Relaxed structures from a DFT study of gaseous WF3(OH); name: trifluoro(hydroxo)tungsten

They can include metastable forms and fragments. An ion may have rearranged or come apart. Learned potentials proposed many of the starting structures.

The neutral form of WF3(OH) (3 F, 1 H, 1 O and 1 W atoms, singlet), relaxed in ωB97X-D3(BJ):
6
pbc="F F F"
W -0.344 0.23 -0.098
F -1.462 -1.2 -0.409
F -1.247 1.187 -1.392
F 0.293 1.813 0.597
O 0.962 -0.784 0.669
H 1.798 -1.247 0.633

The cation of WF3(OH) (3 F, 1 H, 1 O and 1 W atoms, charge +1, doublet), relaxed in ωB97X-D3(BJ):
6
pbc="F F F"
W -0.353 0.22 -0.065
F -1.689 -0.987 -0.046
F -0.673 0.953 -1.681
F -0.167 1.738 0.888
O 1.013 -0.757 0.555
H 1.868 -1.168 0.349

The anion of WF3(OH) (3 F, 1 H, 1 O and 1 W atoms, charge -1, doublet), relaxed in ωB97X-D3(BJ):
6
pbc="F F F"
W -0.331 0.059 -0.275
F -1.354 -1.52 -0.724
F -1.409 1.147 -1.375
F 0.737 1.634 0.209
O 0.835 -0.921 0.872
H 1.521 -0.399 1.294
